Relaxed structures from a DFT study of interstitial H in amorphous InGaZnO4

They can include metastable forms and reference structures, such as a clean host or a free molecule. Learned potentials proposed many of the starting structures, and made any amorphous part.

A periodic cell (Ga24HIn24O96Zn24, charge -1), relaxed in r2SCAN:
169
Lattice="12.855 0 0 0 12.855 0 0 0 12.855" pbc="T T T"
O 5.49 7.52 0.023
O 3.106 10.069 0.339
O 0.922 7.891 0.407
In 2.96 8.014 0.373
O 11.248 8.633 0.382
O 8.288 7.484 0.496
Zn 4.783 10.856 0.871
O 0.867 4.027 0.993
O 0.214 10.959 0.998
In 7.928 11.547 0.957
Ga 5.859 0.79 1.127
In 5.151 5.764 1.178
Zn 11.224 10.452 1.167
Zn 8.043 3.384 1.273
Ga 6.638 8.52 1.253
Zn 0.676 0.485 1.482
Ga 10.269 0.97 1.479
In 11.723 4.093 1.528
Zn 2.46 3.046 1.554
O 11.226 6.042 1.598
Zn 12.507 7.403 1.744
O 4.331 1.709 1.784
O 9.944 2.813 1.82
O 6.6 4.534 1.938
Zn 9.472 6.72 1.885
O 3.486 6.837 1.918
O 6.076 12.041 2.05
O 2.244 12.209 2.063
O 6.99 1.914 2.19
O 5.229 9.432 2.23
O 7.894 9.751 2.178
O 11.777 0.372 2.276
O 9.024 12.77 2.368
O 3.728 4.263 2.499
O 6.277 7.059 2.769
In 1.278 10.532 2.807
O 1.567 1.818 2.896
O 10.589 10.492 3.044
In 5.446 3.084 3.086
O 8.876 5.27 3.204
O 0.291 8.574 3.179
In 3.285 0.63 3.311
Ga 2.907 5.671 3.265
O 1.114 6.041 3.544
O 9.982 7.833 3.48
Zn 4.605 8.084 3.521
Ga 9.119 9.435 3.486
Zn 7.908 0.878 3.644
O 11.876 3.737 3.669
Ga 7.101 5.643 3.675
O 2.731 9.368 3.741
In 6.177 10.758 3.695
Zn 10.115 2.862 3.943
Zn 11.059 12.277 3.889
Zn 11.751 9.34 4.214
Ga 1.738 7.846 4.267
O 12.833 11.179 4.421
O 4.295 12 4.432
In 0.254 1.906 4.516
O 4.371 2.021 4.622
Ga 0.099 4.94 4.612
O 3.417 6.87 4.568
O 8.45 2.408 4.717
O 6.139 4.376 4.671
O 11.13 1.273 4.756
In 9.84 6.201 4.824
O 8.019 9.833 4.899
O 6.973 12.504 4.897
O 5.339 9.357 5.051
Zn 3.619 10.335 5.207
O 1.212 3.651 5.325
O 7.801 6.666 5.364
O 11.796 6.002 5.55
In 5.246 0.47 5.808
O 1.071 0.583 5.936
Zn 4.798 3.705 5.906
O 10.997 8.947 5.916
O 9.958 11.89 5.865
O 1.173 8.074 5.983
In 6.902 8.491 6.15
Zn 8.092 11.463 6.084
Ga 0.71 11.653 6.065
O 9.491 4.852 6.525
O 2.24 10.738 6.463
Zn 10.524 0.874 6.574
In 7.86 2.914 6.605
Zn 12.301 7.674 6.61
Ga 10.724 10.514 6.807
O 5.777 2.27 6.917
O 3.587 4.799 6.863
Ga 1.974 3.884 7.036
Ga 7.93 5.84 7.179
Ga 2.118 9.017 7.238
O 8.744 1.182 7.432
O 6.214 6.926 7.415
O 12.275 11.303 7.386
Zn 11.3 5.16 7.497
O 3.989 8.884 7.471
O 7.157 10.297 7.516
O 11.817 1.869 7.637
O 0.518 4.713 7.748
O 4.71 12.589 7.673
O 2.498 2.3 7.841
In 4.192 6.617 7.826
Zn 0.843 1.192 7.851
O 7.389 4.298 8.118
O 8.64 7.28 8.115
O 11.801 6.966 8.288
In 5.091 10.569 8.286
O 9.872 10.073 8.371
In 4.434 1.826 8.539
O 2.313 7.202 8.545
O 1.056 9.401 8.673
Ga 8.612 1.1 9.243
Ga 11.466 2.712 9.211
In 10.249 8.037 9.154
Ga 8.239 10.607 9.189
In 0.847 5.97 9.345
Zn 7.131 7.464 9.321
O 0.987 12.643 9.265
O 11.213 4.535 9.411
H 4.525 5.926 9.537
In 12.567 10.715 9.477
Zn 2.745 12.121 9.642
O 6.968 1.694 9.859
O 4.769 3.395 9.909
O 3.717 10.556 9.857
O 6.484 11.187 9.886
O 9.884 2.156 9.993
O 5.517 8.283 10.003
In 2.602 8.839 10.017
O 8.944 12.253 9.984
O 0.078 2.197 10.192
In 6.803 3.871 10.16
O 4.078 0.657 10.269
O 8.288 9.11 10.372
O 1.852 4.544 10.631
O 6.822 5.947 10.627
O 11.328 9.155 10.572
O 11.79 12.098 10.866
In 6.088 0.061 10.965
Ga 0.288 0.514 11.008
Ga 11.147 5.496 11.02
O 12.628 6.614 11.035
O 9.765 6.71 11.036
Ga 3.527 4.003 11.127
Ga 5.012 6.749 11.094
Zn 6.267 9.579 11.115
O 0.975 9.755 11.244
O 3.21 7.39 11.299
Ga 10.088 12.316 11.474
O 1.932 12.456 11.717
Zn 9.762 2.793 11.83
In 0.646 3.332 11.9
Ga 12.609 8.355 11.863
Ga 3.299 0.832 12.012
Zn 8.177 5.957 12.029
O 8.163 3.931 12.128
O 4.603 5.102 12.111
In 9.543 8.77 12.054
O 11.324 4.033 12.172
O 2.893 2.594 12.292
O 10.043 0.967 12.515
Ga 1.571 10.859 12.616
O 7.221 0.403 12.671
O 0.247 1.371 12.68
O 9.674 10.938 12.694
O 4.679 12.711 12.694
O 6.565 10.127 12.847

A periodic cell (Ga24HIn24O96Zn24, charge -1), relaxed in HSE06:
169
Lattice="12.855 0 0 0 12.855 0 0 0 12.855" pbc="T T T"
O 5.545 7.497 0.029
O 0.899 7.849 0.388
In 2.913 8.004 0.369
O 11.247 8.643 0.358
O 3.097 10.049 0.364
O 8.312 7.481 0.488
Zn 4.789 10.836 0.862
In 7.919 11.538 0.949
O 0.84 4.004 0.99
O 0.226 10.917 1.001
Ga 5.854 0.776 1.135
In 5.162 5.77 1.171
Ga 6.65 8.521 1.249
Zn 11.217 10.462 1.16
Zn 8.02 3.375 1.258
Zn 0.657 0.492 1.497
Ga 10.241 0.961 1.465
In 11.709 4.1 1.524
Zn 2.436 3.049 1.569
O 11.218 6.038 1.615
Zn 12.495 7.409 1.743
O 4.325 1.696 1.79
O 9.948 2.805 1.817
O 6.58 4.53 1.942
Zn 9.469 6.729 1.902
O 3.489 6.824 1.879
O 7.913 9.74 2.148
O 6.075 12.03 2.052
O 2.214 12.212 2.089
O 11.742 0.316 2.226
O 6.965 1.919 2.193
O 5.254 9.433 2.24
O 8.991 12.776 2.35
O 3.709 4.258 2.505
O 6.274 7.051 2.771
In 1.262 10.531 2.813
O 1.555 1.811 2.922
O 10.578 10.489 3.046
In 5.423 3.088 3.078
O 8.862 5.289 3.22
Ga 2.9 5.685 3.236
O 0.287 8.57 3.188
In 3.281 0.633 3.301
O 1.116 6.042 3.547
O 9.969 7.842 3.504
Zn 4.613 8.087 3.513
Ga 9.105 9.442 3.481
Zn 7.89 0.883 3.642
O 11.883 3.734 3.659
Ga 7.089 5.639 3.678
O 2.714 9.37 3.723
In 6.161 10.768 3.699
Zn 10.131 2.839 3.936
Zn 11.091 12.271 3.881
Zn 11.734 9.335 4.206
Ga 1.738 7.849 4.271
O 12.834 11.178 4.428
O 4.289 12.019 4.424
O 3.415 6.878 4.53
In 0.276 1.919 4.557
O 4.37 2.017 4.614
Ga 0.087 4.946 4.599
O 11.165 1.262 4.747
O 8.472 2.391 4.739
O 6.133 4.365 4.659
In 9.822 6.21 4.833
O 7.986 9.836 4.878
O 6.953 12.508 4.904
O 5.324 9.371 5.051
Zn 3.601 10.353 5.17
O 1.191 3.668 5.345
O 7.786 6.682 5.375
O 11.784 6.005 5.532
In 5.232 0.479 5.802
Zn 4.8 3.716 5.908
O 11.017 8.961 5.925
O 9.953 11.888 5.893
O 1.062 0.573 5.954
O 1.199 8.062 5.995
In 6.872 8.498 6.142
Zn 8.085 11.456 6.071
Ga 0.704 11.645 6.075
O 2.235 10.729 6.442
O 9.489 4.881 6.523
Zn 10.521 0.885 6.567
In 7.844 2.905 6.604
Zn 12.311 7.668 6.595
Ga 10.729 10.515 6.821
O 5.761 2.266 6.922
O 3.59 4.82 6.865
Ga 1.978 3.91 7.042
Ga 7.932 5.852 7.178
Ga 2.137 9.023 7.24
O 8.75 1.212 7.445
O 6.212 6.945 7.417
O 12.283 11.286 7.405
Zn 11.295 5.184 7.504
O 3.999 8.892 7.5
O 7.142 10.292 7.515
O 11.821 1.873 7.638
O 4.705 12.595 7.659
O 2.497 2.318 7.834
O 0.533 4.733 7.768
Zn 0.846 1.193 7.863
In 4.204 6.618 7.861
O 7.376 4.298 8.09
O 8.646 7.258 8.147
O 11.801 6.983 8.281
In 5.094 10.592 8.281
O 9.848 10.053 8.358
In 4.411 1.827 8.534
O 2.328 7.206 8.571
O 1.11 9.435 8.686
In 10.255 8.04 9.147
Ga 11.472 2.712 9.209
Ga 8.242 10.608 9.188
Ga 8.624 1.105 9.251
Zn 7.132 7.449 9.327
O 1 12.643 9.281
O 11.204 4.529 9.402
In 0.872 5.973 9.355
H 4.532 5.904 9.54
In 12.595 10.71 9.489
Zn 2.757 12.114 9.674
O 6.991 1.703 9.882
O 4.766 3.382 9.912
O 3.745 10.555 9.862
O 6.493 11.21 9.88
O 9.9 2.153 9.992
O 5.533 8.264 10.026
In 2.636 8.844 10.016
O 8.96 12.254 9.97
In 6.792 3.869 10.13
O 0.072 2.194 10.201
O 4.091 0.663 10.27
O 8.293 9.129 10.387
O 11.344 9.159 10.548
O 1.853 4.541 10.648
O 6.825 5.917 10.623
O 11.8 12.091 10.864
In 6.092 0.074 10.967
Ga 0.292 0.509 11.007
Ga 11.155 5.497 11
O 12.629 6.617 11.007
O 9.78 6.716 11.028
Ga 3.531 4.003 11.134
Ga 5.033 6.755 11.122
Zn 6.287 9.594 11.1
O 3.239 7.415 11.312
O 0.994 9.74 11.252
Ga 10.095 12.309 11.467
O 1.947 12.445 11.723
Zn 9.771 2.797 11.822
Ga 12.605 8.354 11.847
In 0.646 3.325 11.9
Ga 3.302 0.835 12.013
Zn 8.191 5.95 12.014
O 8.172 3.927 12.137
O 4.6 5.109 12.113
In 9.546 8.763 12.05
O 11.334 4.045 12.164
O 2.901 2.592 12.292
O 10.038 0.962 12.503
Ga 1.578 10.852 12.621
O 7.207 0.388 12.677
O 0.28 1.363 12.672
O 9.667 10.94 12.686
O 4.681 12.717 12.69
O 6.555 10.126 12.845

A periodic cell (Ga24HIn24O96Zn24, charge +1), relaxed in r2SCAN:
169
Lattice="12.855 0 0 0 12.855 0 0 0 12.855" pbc="T T T"
O 5.499 7.515 0.186
O 0.854 7.486 0.399
O 8.28 7.458 0.441
O 11.329 8.676 0.352
In 2.835 7.951 0.476
O 2.93 10.018 0.658
H 1.042 5.19 0.757
O 0.895 4.238 0.937
Zn 4.745 10.813 0.906
In 7.938 11.556 0.937
O 0.208 11.056 1.039
Ga 5.849 0.767 1.146
Zn 7.968 3.342 1.129
Zn 11.232 10.487 1.138
Ga 6.683 8.568 1.274
In 11.57 4.154 1.45
In 5.175 5.789 1.366
O 11.13 6.094 1.417
Zn 0.705 0.475 1.468
Ga 10.307 1.026 1.487
Zn 2.642 3.04 1.56
O 9.867 2.858 1.729
O 4.373 1.747 1.826
Zn 12.324 7.523 1.758
Zn 9.369 6.664 1.888
O 6.692 4.551 1.977
O 7.026 1.898 2.144
O 3.511 6.92 2.128
O 7.979 9.741 2.097
O 6.148 12.047 2.078
O 2.266 12.29 2.134
O 5.295 9.478 2.294
O 11.851 0.608 2.38
O 9.103 12.78 2.378
O 3.807 4.313 2.592
O 1.579 1.948 2.825
In 1.381 10.542 2.77
O 6.34 7.066 2.86
O 10.6 10.53 3.018
In 5.567 3.081 3.129
O 0.303 8.581 3.162
O 8.97 5.223 3.335
In 3.265 0.719 3.375
O 9.97 7.832 3.384
O 11.823 3.82 3.533
Ga 3.054 5.685 3.493
Ga 9.146 9.451 3.456
Zn 7.949 0.89 3.629
Zn 4.665 8.156 3.572
O 1.268 6.053 3.71
Ga 7.176 5.644 3.761
O 2.737 9.35 3.829
In 6.202 10.811 3.751
Zn 10.921 12.345 3.849
Zn 9.914 3.119 3.889
Zn 11.798 9.457 4.201
In 0.05 1.884 4.306
Ga 1.685 7.878 4.306
O 12.85 11.198 4.344
O 4.326 12.048 4.442
O 4.427 2.03 4.629
Ga 0.078 4.923 4.572
O 10.891 1.402 4.692
O 8.274 2.5 4.678
O 6.105 4.442 4.705
O 3.551 6.94 4.79
In 9.922 6.348 4.87
O 8.037 9.859 4.866
O 7.024 12.538 4.928
O 5.36 9.405 5.128
Zn 3.646 10.402 5.222
O 0.998 3.541 5.326
O 7.85 6.691 5.406
O 11.876 6.067 5.503
In 5.29 0.491 5.832
O 10.98 8.895 5.829
O 0.865 0.655 5.853
Zn 4.767 3.648 5.889
O 10.057 11.868 5.877
Ga 0.62 11.728 5.993
O 1.256 8.085 6.083
Zn 8.166 11.485 6.084
In 6.967 8.51 6.194
O 2.232 10.961 6.419
Zn 10.471 0.918 6.522
O 9.585 4.91 6.514
In 7.793 2.873 6.62
O 3.413 4.731 6.575
Zn 12.327 7.695 6.642
Ga 10.757 10.437 6.808
In 3.907 6.765 6.931
O 5.73 2.296 6.975
Ga 1.861 3.799 6.965
Ga 8.031 5.799 7.145
Ga 2.009 9.342 7.21
O 5.957 6.936 7.272
O 8.679 1.128 7.406
O 12.411 10.992 7.382
Zn 11.363 5.172 7.509
O 3.851 9.009 7.486
O 7.153 10.337 7.499
O 11.772 1.787 7.64
O 4.682 12.657 7.689
Zn 0.799 1.139 7.832
O 2.438 2.27 7.836
O 0.544 4.787 7.768
O 7.428 4.312 8.113
O 8.376 7.347 8.097
O 11.619 7 8.231
In 5.119 10.684 8.241
O 9.818 10.019 8.317
In 4.368 1.852 8.584
O 2.838 6.774 8.719
O 1.219 9.121 8.807
Zn 6.704 7.251 9.103
In 10.077 8.008 9.143
Ga 8.565 1.045 9.225
Ga 11.405 2.639 9.188
Ga 8.251 10.604 9.191
O 0.993 12.55 9.242
O 11.148 4.45 9.36
In 1.097 5.922 9.388
In 12.679 10.514 9.553
Zn 2.748 12.069 9.686
O 6.916 1.649 9.834
In 3.099 8.605 9.792
O 4.744 3.471 9.924
O 3.794 10.555 9.865
O 6.497 11.177 9.88
O 9.831 2.1 9.985
O 8.965 12.228 9.977
O 0.045 2.113 10.142
In 6.816 3.811 10.142
O 5.38 8.208 10.118
O 4.047 0.675 10.327
O 8.303 9.139 10.411
O 11.331 9.045 10.539
O 6.647 5.908 10.608
O 1.895 4.473 10.736
Ga 11.159 5.458 10.907
O 12.67 6.523 10.92
O 11.826 11.992 10.873
In 6.046 0.023 10.983
Ga 0.282 0.438 10.968
O 9.758 6.656 10.985
Zn 6.361 9.544 11.078
Ga 3.572 3.963 11.252
O 0.98 9.638 11.321
Ga 5.045 6.757 11.386
O 3.233 7.333 11.419
Ga 10.123 12.288 11.456
O 1.923 12.393 11.725
Zn 9.756 2.751 11.803
In 0.614 3.253 11.827
Ga 12.656 8.225 11.82
Zn 8.147 5.971 11.926
O 8.143 3.921 12.022
Ga 3.268 0.779 12.076
O 11.362 3.994 12.12
In 9.591 8.754 12.057
O 4.58 5.086 12.286
O 2.899 2.558 12.397
O 10.105 0.94 12.517
Ga 1.52 10.801 12.614
O 7.195 0.409 12.659
O 0.285 1.363 12.654
O 9.683 10.932 12.689
O 6.506 10.129 12.838
O 4.641 12.646 12.757

A periodic cell (Ga24HIn24O96Zn24, charge +1), relaxed in HSE06:
169
Lattice="12.855 0 0 0 12.855 0 0 0 12.855" pbc="T T T"
O 5.568 7.486 0.188
O 11.319 8.675 0.343
O 0.837 7.48 0.384
O 8.296 7.452 0.417
In 2.799 7.945 0.462
O 2.956 9.998 0.623
H 1.029 5.165 0.764
O 0.879 4.219 0.941
Zn 4.751 10.797 0.889
In 7.941 11.565 0.918
Zn 7.958 3.334 1.142
Zn 11.221 10.495 1.13
O 0.215 11.018 1.051
Ga 5.843 0.75 1.155
Ga 6.712 8.627 1.176
In 5.208 5.801 1.388
Zn 0.684 0.478 1.479
Ga 10.275 1.014 1.461
In 11.553 4.158 1.455
O 11.127 6.089 1.491
Zn 2.636 3.037 1.582
O 9.872 2.851 1.729
O 4.361 1.726 1.841
Zn 12.326 7.53 1.754
Zn 9.357 6.683 1.904
O 6.668 4.513 1.997
O 8.052 9.716 1.981
O 3.516 6.918 2.083
O 6.144 12.021 2.071
O 6.997 1.884 2.16
O 2.235 12.277 2.152
O 11.81 0.557 2.316
O 5.359 9.454 2.28
O 9.065 12.785 2.347
O 3.801 4.313 2.619
In 1.335 10.551 2.8
O 1.575 1.933 2.854
O 6.267 6.964 2.971
O 10.583 10.54 3.014
In 5.54 3.065 3.128
O 0.281 8.592 3.178
O 8.949 5.245 3.345
In 3.258 0.699 3.363
O 9.938 7.855 3.408
Ga 9.118 9.472 3.421
O 11.847 3.808 3.528
Ga 3.04 5.716 3.453
Zn 7.929 0.87 3.629
Zn 4.683 8.14 3.557
O 1.261 6.07 3.671
Ga 7.17 5.593 3.827
O 2.713 9.352 3.795
In 6.149 10.825 3.759
Zn 10.99 12.343 3.839
Zn 9.985 3.048 3.903
Zn 11.758 9.455 4.194
Ga 1.67 7.888 4.311
In 0.115 1.912 4.377
O 12.822 11.219 4.365
O 4.302 12.042 4.437
Ga 0.075 4.951 4.542
O 4.404 2.011 4.627
O 10.987 1.369 4.697
O 8.373 2.429 4.712
O 6.197 4.304 4.768
O 3.511 6.948 4.774
O 7.97 9.863 4.801
In 9.93 6.347 4.853
O 6.975 12.542 4.941
O 5.329 9.403 5.11
Zn 3.611 10.386 5.202
O 0.993 3.593 5.349
O 11.895 6.124 5.44
O 7.868 6.663 5.467
In 5.24 0.479 5.837
O 10.98 8.936 5.843
O 0.905 0.654 5.882
Zn 4.739 3.636 5.886
O 10.022 11.872 5.902
Ga 0.603 11.737 6.014
O 1.261 8.097 6.093
Zn 8.139 11.462 6.057
In 6.93 8.493 6.157
O 2.205 10.949 6.395
Zn 10.449 0.934 6.519
O 9.691 4.938 6.51
In 7.71 2.842 6.579
O 3.421 4.752 6.582
Zn 12.313 7.714 6.627
Ga 10.752 10.462 6.827
In 3.87 6.794 6.908
O 5.681 2.274 6.99
Ga 1.867 3.839 6.981
Ga 8.167 5.765 7.176
O 5.888 7.007 7.245
Ga 2 9.356 7.225
O 8.667 1.167 7.409
O 12.4 11.018 7.411
Zn 11.415 5.203 7.532
O 3.838 9.041 7.486
O 7.134 10.31 7.48
O 11.774 1.79 7.642
O 4.649 12.649 7.684
O 2.432 2.308 7.85
O 0.577 4.835 7.801
Zn 0.804 1.148 7.856
O 7.454 4.291 8.075
O 11.584 7.04 8.213
O 8.365 7.292 8.161
In 5.125 10.692 8.226
O 9.792 10.009 8.306
In 4.335 1.852 8.598
O 2.844 6.796 8.714
O 1.255 9.169 8.839
Zn 6.639 7.185 9.055
In 10.061 8.021 9.148
Ga 8.574 1.063 9.219
Ga 11.409 2.642 9.185
Ga 8.256 10.616 9.184
O 1.022 12.557 9.261
O 11.172 4.451 9.367
In 1.159 5.911 9.439
In 12.687 10.518 9.575
Zn 2.768 12.048 9.717
In 3.144 8.607 9.78
O 6.933 1.656 9.852
O 4.749 3.453 9.947
O 3.836 10.545 9.869
O 6.511 11.21 9.853
O 9.834 2.12 9.973
O 8.981 12.244 9.952
In 6.82 3.798 10.123
O 5.39 8.183 10.128
O 0.04 2.117 10.153
O 4.06 0.675 10.334
O 8.319 9.173 10.424
O 11.327 9.053 10.53
O 6.633 5.871 10.592
O 1.914 4.461 10.776
Ga 11.179 5.471 10.894
O 12.684 6.54 10.897
O 11.832 12.009 10.859
In 6.054 0.033 10.982
Ga 0.299 0.438 10.964
O 9.778 6.661 10.985
Zn 6.372 9.557 11.025
Ga 3.595 3.953 11.289
O 0.955 9.657 11.343
Ga 5.057 6.751 11.403
O 3.253 7.353 11.422
Ga 10.129 12.299 11.436
O 1.939 12.384 11.737
Zn 9.76 2.77 11.789
In 0.607 3.249 11.832
Ga 12.643 8.238 11.812
Zn 8.155 5.968 11.891
O 8.14 3.918 12.022
Ga 3.273 0.778 12.08
O 11.376 4.017 12.127
In 9.594 8.764 12.055
O 4.576 5.101 12.312
O 2.923 2.552 12.418
O 10.095 0.951 12.493
O 0.329 1.361 12.642
Ga 1.532 10.799 12.633
O 7.182 0.401 12.663
O 9.688 10.951 12.669
O 6.493 10.153 12.791
O 4.648 12.656 12.756

A periodic cell (Ga24HIn24O96Zn24, charge +1), relaxed in r2SCAN:
169
Lattice="12.855 0 0 0 12.855 0 0 0 12.855" pbc="T T T"
O 5.559 7.452 0.178
O 0.679 7.617 0.215
In 2.716 7.888 0.446
O 8.27 7.372 0.462
O 11.139 8.839 0.62
O 3.087 9.932 0.558
O 0.256 10.518 0.794
O 0.859 4.023 0.925
Zn 4.821 10.724 0.869
In 7.913 11.545 0.878
Ga 5.816 0.709 1.105
Zn 7.958 3.259 1.112
Ga 6.735 8.563 1.153
Zn 11.155 10.827 1.256
Zn 0.576 0.59 1.425
Ga 10.197 0.931 1.408
In 11.712 4.084 1.446
In 5.195 5.749 1.369
O 11.106 6.005 1.432
Zn 2.446 3.104 1.56
O 9.925 2.773 1.738
Zn 12.22 7.492 1.735
O 4.302 1.663 1.757
Zn 9.356 6.574 1.913
O 8.094 9.67 1.923
O 2.076 12.182 1.872
O 11.659 12.78 1.913
O 6.672 4.447 2
O 6.077 11.959 2.013
O 3.474 6.877 2.055
O 6.975 1.827 2.152
O 5.408 9.363 2.288
O 8.984 12.731 2.333
O 3.763 4.257 2.606
In 1.258 10.452 2.709
O 1.462 1.788 2.837
O 6.218 6.849 3.019
In 5.472 2.991 3.079
O 10.562 10.49 3.144
In 3.184 0.579 3.196
O 0.233 8.516 3.158
O 8.973 5.143 3.4
Ga 3.006 5.674 3.432
O 9.912 7.778 3.402
Ga 9.102 9.408 3.403
Zn 7.935 0.845 3.637
O 11.83 3.796 3.608
Zn 4.674 8.08 3.555
O 1.231 6.051 3.658
O 2.69 9.303 3.721
In 6.146 10.784 3.733
Zn 9.902 3.228 3.781
Ga 7.165 5.496 3.845
Zn 11.015 12.252 3.855
Zn 11.755 9.369 4.246
Ga 1.652 7.847 4.292
O 0.013 11.158 4.337
O 4.216 11.981 4.317
In 0.165 1.936 4.515
O 11.1 1.192 4.554
O 4.29 1.962 4.554
Ga 0.07 4.955 4.586
O 8.543 2.314 4.729
O 6.274 4.136 4.801
O 3.506 6.903 4.765
O 7.948 9.83 4.774
In 9.932 6.35 4.911
O 6.915 12.51 4.909
O 5.297 9.384 5.106
Zn 3.571 10.329 5.148
O 1.114 3.626 5.315
O 11.911 6.128 5.519
O 7.845 6.612 5.464
In 5.125 0.427 5.77
Zn 4.678 3.575 5.823
O 0.98 0.623 5.925
O 10.961 8.861 5.901
O 9.978 11.839 5.942
Zn 8.101 11.464 6.046
Ga 0.629 11.71 5.994
O 1.245 8.088 6.067
In 6.928 8.469 6.132
Zn 10.406 0.961 6.398
O 2.231 10.92 6.389
In 7.655 2.851 6.489
O 9.69 4.952 6.548
O 3.475 4.737 6.638
Zn 12.341 7.711 6.728
Ga 10.731 10.432 6.847
O 5.649 2.22 6.902
In 3.91 6.789 6.939
Ga 1.906 3.829 7.004
Ga 8.136 5.761 7.213
Ga 2.019 9.316 7.211
O 8.643 1.163 7.324
O 5.949 6.989 7.29
O 12.396 11.015 7.365
O 11.758 1.841 7.529
Zn 11.401 5.205 7.541
O 3.85 8.997 7.456
O 7.183 10.267 7.471
O 4.632 12.591 7.647
O 2.451 2.28 7.835
O 0.543 4.779 7.753
Zn 0.791 1.164 7.866
O 7.421 4.261 8.05
O 8.459 7.271 8.204
In 5.117 10.63 8.198
O 11.758 7.011 8.384
O 9.892 9.966 8.405
In 4.383 1.855 8.563
O 2.794 6.837 8.704
O 1.173 9.118 8.78
Ga 8.563 1.056 9.131
Ga 11.402 2.651 9.12
Zn 6.727 7.246 9.101
Ga 8.272 10.562 9.176
O 1.014 12.559 9.228
In 10.153 7.997 9.276
O 11.129 4.46 9.365
In 1.096 5.918 9.364
In 12.722 10.578 9.529
Zn 2.778 12.087 9.667
O 6.918 1.638 9.778
O 3.798 10.546 9.836
O 6.501 11.136 9.831
O 9.839 2.082 9.914
O 4.764 3.474 9.895
In 3.009 8.639 9.861
O 8.938 12.23 9.89
O 0.058 2.146 10.074
In 6.828 3.794 10.107
O 5.352 8.165 10.11
O 4.098 0.673 10.277
O 8.332 9.122 10.446
O 1.933 4.436 10.635
O 6.665 5.884 10.584
O 11.398 9.145 10.733
O 11.802 12.045 10.802
In 6.078 0 10.924
Ga 0.27 0.479 10.932
Ga 11.106 5.38 10.965
O 12.738 6.27 11.032
O 9.797 6.666 11.041
Zn 6.342 9.516 11.007
Ga 3.587 3.97 11.224
O 1.158 9.879 11.26
Ga 5.045 6.734 11.38
O 3.209 7.287 11.42
Ga 10.092 12.315 11.37
Zn 9.741 2.74 11.742
O 1.961 12.532 11.701
In 0.627 3.293 11.819
Zn 8.142 5.943 11.913
H 0.287 6.602 11.894
Ga 3.347 0.853 12.031
O 8.124 3.893 12.018
O 11.303 3.935 12.124
In 9.55 8.791 12.165
Ga 12.608 9.036 12.231
O 4.602 5.073 12.273
O 9.971 0.945 12.443
O 2.921 2.585 12.361
O 7.169 0.407 12.631
O 0.17 1.375 12.593
O 9.661 10.997 12.632
Ga 1.787 10.976 12.656
O 4.644 12.605 12.686
O 6.524 10.098 12.765
